Relaxed structures: Pn-3m Cu2O(110) on P4/nmm PbBrF(001)

2 cells of Cu2O(110) on 3 of PbBrF(001), with [001] along [100]; the film is strained by +4.4% and −1.6% in the plane and −2.6% along its normal. The learned potential PET-MAD placed the film on the substrate, for up to three pairs of terminations. DFT then relaxed up to 6 Å on each side of the interface, with the rest of the substrate held and the rest of the film rigid, and the same atoms of each slab alone.

The interface (18 Br, 64 Cu, 18 F, 32 O and 18 Pb atoms), relaxed in r2SCAN+rVV10:
150
Lattice="4.1742 0 0 0 12.5228 0 0 0 60.48" pbc="T T F"
Br 2.091 0.005 7.911
Br 2.091 4.18 7.911
Br 2.091 8.354 7.911
Pb 4.17 2.081 9.187
Pb 4.17 6.255 9.187
Pb 4.17 10.43 9.187
F 2.092 2.089 10.649
F 2.092 6.263 10.649
F 2.092 10.438 10.649
F 0.002 0.003 10.651
F 0.002 4.177 10.651
F 0.002 8.352 10.651
Pb 2.087 0.002 12.108
Pb 2.087 4.176 12.108
Pb 2.087 8.35 12.108
Br 0 2.087 13.319
Br 0 6.261 13.319
Br 0 10.436 13.319
Br 2.087 0 15.58
Br 2.087 4.174 15.58
Br 2.087 8.348 15.58
Pb 0 2.087 16.772
Pb 0 6.261 16.772
Pb 0 10.436 16.772
F 0 0 18.224
F 2.087 2.087 18.224
F 0 4.174 18.224
F 2.087 6.261 18.224
F 0 8.348 18.224
F 2.087 10.436 18.224
Pb 2.087 0 19.677
Pb 2.087 4.174 19.677
Pb 2.087 8.348 19.677
Br 0 2.087 20.869
Br 0 6.261 20.869
Br 0 10.436 20.869
Br 2.087 0 23.129
Br 2.087 4.174 23.129
Br 2.087 8.348 23.129
Pb 0.008 2.09 24.29
Pb 0.013 6.251 24.329
Pb 0.013 10.442 24.319
F 2.099 2.083 25.738
F 0.007 12.509 25.748
F 0.004 4.185 25.751
F 2.086 6.312 25.817
F 2.088 10.38 25.814
F 0.007 8.347 25.87
Pb 2.115 0.071 27.204
Pb 2.108 4.105 27.218
Pb 2.168 8.348 27.23
Br 0.018 2.087 28.372
Br 4.172 6.181 28.505
Br 0.008 10.499 28.49
Cu 3.136 5.381 30.432
Cu 3.161 11.151 30.476
O 3.954 8.2 31.429
O 3.863 1.943 31.469
O 1.647 5.042 31.503
O 1.634 11.364 31.537
Cu 0.634 0.402 31.614
Cu 0.637 3.489 31.594
Cu 0.745 6.671 31.682
Cu 0.731 9.736 31.679
Cu 2.819 1.943 32.941
Cu 2.87 8.195 32.891
Cu 2.754 5.014 32.996
Cu 2.744 11.367 33.027
Cu 0.751 0.363 34.437
O 1.715 1.933 34.418
Cu 0.746 3.501 34.427
O 3.948 5.071 34.407
Cu 0.772 6.627 34.417
O 1.763 8.187 34.379
Cu 0.777 9.75 34.423
O 3.96 11.31 34.418
Cu 2.839 1.929 35.857
Cu 2.838 5.059 35.857
Cu 2.839 8.19 35.857
Cu 2.838 11.321 35.857
Cu 0.752 0.365 37.317
O 3.951 1.929 37.317
Cu 0.754 3.492 37.318
O 1.726 5.059 37.317
Cu 0.752 6.627 37.317
O 3.951 8.19 37.317
Cu 0.754 9.753 37.318
O 1.726 11.321 37.317
Cu 2.838 1.929 38.777
Cu 2.839 5.06 38.776
Cu 2.838 8.19 38.777
Cu 2.839 11.321 38.776
Cu 0.754 0.361 40.237
O 1.726 1.929 40.236
Cu 0.752 3.496 40.236
O 3.951 5.06 40.236
Cu 0.754 6.622 40.237
O 1.726 8.19 40.236
Cu 0.752 9.757 40.236
O 3.951 11.321 40.236
Cu 2.839 1.929 41.695
Cu 2.838 5.059 41.696
Cu 2.839 8.19 41.695
Cu 2.838 11.321 41.696
Cu 0.752 0.365 43.155
O 3.951 1.929 43.155
Cu 0.754 3.492 43.156
O 1.726 5.059 43.155
Cu 0.752 6.627 43.155
O 3.951 8.19 43.155
Cu 0.754 9.753 43.156
O 1.726 11.321 43.155
Cu 2.838 1.929 44.615
Cu 2.839 5.06 44.614
Cu 2.838 8.19 44.615
Cu 2.839 11.321 44.614
Cu 0.754 0.361 46.075
O 1.726 1.929 46.074
Cu 0.752 3.496 46.074
O 3.951 5.06 46.074
Cu 0.754 6.622 46.075
O 1.726 8.19 46.074
Cu 0.752 9.757 46.074
O 3.951 11.321 46.074
Cu 2.839 1.929 47.533
Cu 2.838 5.059 47.534
Cu 2.839 8.19 47.533
Cu 2.838 11.321 47.534
Cu 0.804 0.382 48.982
O 3.968 1.936 48.959
Cu 0.808 3.485 48.985
O 1.778 5.065 49.017
Cu 0.804 6.643 48.982
O 3.968 8.197 48.959
Cu 0.808 9.746 48.985
O 1.778 11.327 49.017
Cu 2.677 1.929 50.296
Cu 2.677 8.191 50.296
Cu 2.958 5.066 50.455
Cu 2.958 11.327 50.455
Cu 1 0.276 51.759
Cu 1.002 3.595 51.756
O 4.135 5.066 51.84
Cu 1 6.538 51.759
Cu 1.002 9.857 51.756
O 4.135 11.327 51.84
O 1.822 1.935 52
O 1.822 8.196 52
Cu 3.656 1.936 52.521
Cu 3.656 8.197 52.521

The strained slab of Pn-3m Cu2O(110) alone (64 Cu and 32 O atoms), relaxed in r2SCAN+rVV10:
96
Lattice="4.1742 0 0 0 12.5228 0 0 0 35.84" pbc="T T F"
Cu 3.637 5.046 7.119
Cu 3.637 11.305 7.119
O 1.792 5.044 7.566
O 1.793 11.307 7.569
O 4.136 1.914 7.785
O 4.139 8.176 7.786
Cu 0.996 0.44 7.86
Cu 0.998 3.388 7.859
Cu 0.999 6.701 7.859
Cu 1 9.65 7.86
Cu 2.982 1.915 9.194
Cu 2.984 8.175 9.194
Cu 2.62 5.043 9.311
Cu 2.622 11.307 9.313
Cu 0.78 0.34 10.637
O 1.766 1.915 10.601
Cu 0.779 3.489 10.636
O 3.938 5.045 10.633
Cu 0.78 6.601 10.635
O 1.767 8.175 10.6
Cu 0.781 9.75 10.636
O 3.94 11.306 10.634
Cu 2.833 1.912 12.082
Cu 2.833 5.043 12.083
Cu 2.833 8.174 12.082
Cu 2.833 11.304 12.083
Cu 0.747 0.349 13.542
O 3.945 1.912 13.543
Cu 0.748 3.475 13.543
O 1.72 5.043 13.542
Cu 0.747 6.61 13.542
O 3.945 8.174 13.543
Cu 0.748 9.736 13.543
O 1.72 11.304 13.542
Cu 2.833 1.912 15.002
Cu 2.833 5.043 15.001
Cu 2.833 8.174 15.002
Cu 2.833 11.305 15.001
Cu 0.748 0.344 16.462
O 1.72 1.912 16.462
Cu 0.747 3.479 16.461
O 3.945 5.043 16.462
Cu 0.748 6.606 16.462
O 1.72 8.174 16.462
Cu 0.747 9.741 16.461
O 3.945 11.304 16.462
Cu 2.833 1.912 17.921
Cu 2.833 5.043 17.921
Cu 2.833 8.174 17.921
Cu 2.833 11.304 17.921
Cu 0.747 0.349 19.38
O 3.945 1.912 19.381
Cu 0.748 3.475 19.381
O 1.72 5.043 19.381
Cu 0.747 6.61 19.38
O 3.945 8.174 19.381
Cu 0.748 9.736 19.381
O 1.72 11.304 19.381
Cu 2.833 1.912 20.84
Cu 2.833 5.043 20.84
Cu 2.833 8.174 20.84
Cu 2.833 11.305 20.84
Cu 0.748 0.344 22.301
O 1.72 1.912 22.3
Cu 0.747 3.479 22.299
O 3.945 5.043 22.3
Cu 0.748 6.606 22.301
O 1.72 8.174 22.3
Cu 0.747 9.741 22.299
O 3.945 11.304 22.3
Cu 2.833 1.912 23.759
Cu 2.833 5.043 23.759
Cu 2.833 8.174 23.759
Cu 2.833 11.304 23.759
Cu 0.798 0.365 25.208
O 3.962 1.919 25.185
Cu 0.802 3.468 25.21
O 1.772 5.049 25.243
Cu 0.798 6.627 25.208
O 3.962 8.18 25.185
Cu 0.802 9.73 25.21
O 1.772 11.31 25.243
Cu 2.672 1.913 26.522
Cu 2.672 8.174 26.522
Cu 2.952 5.049 26.68
Cu 2.952 11.31 26.68
Cu 0.994 0.26 27.985
Cu 0.996 3.579 27.982
Cu 0.994 6.521 27.985
Cu 0.996 9.84 27.982
O 4.129 5.05 28.066
O 4.129 11.311 28.066
O 1.816 1.918 28.225
O 1.816 8.18 28.225
Cu 3.651 1.919 28.747
Cu 3.651 8.181 28.747
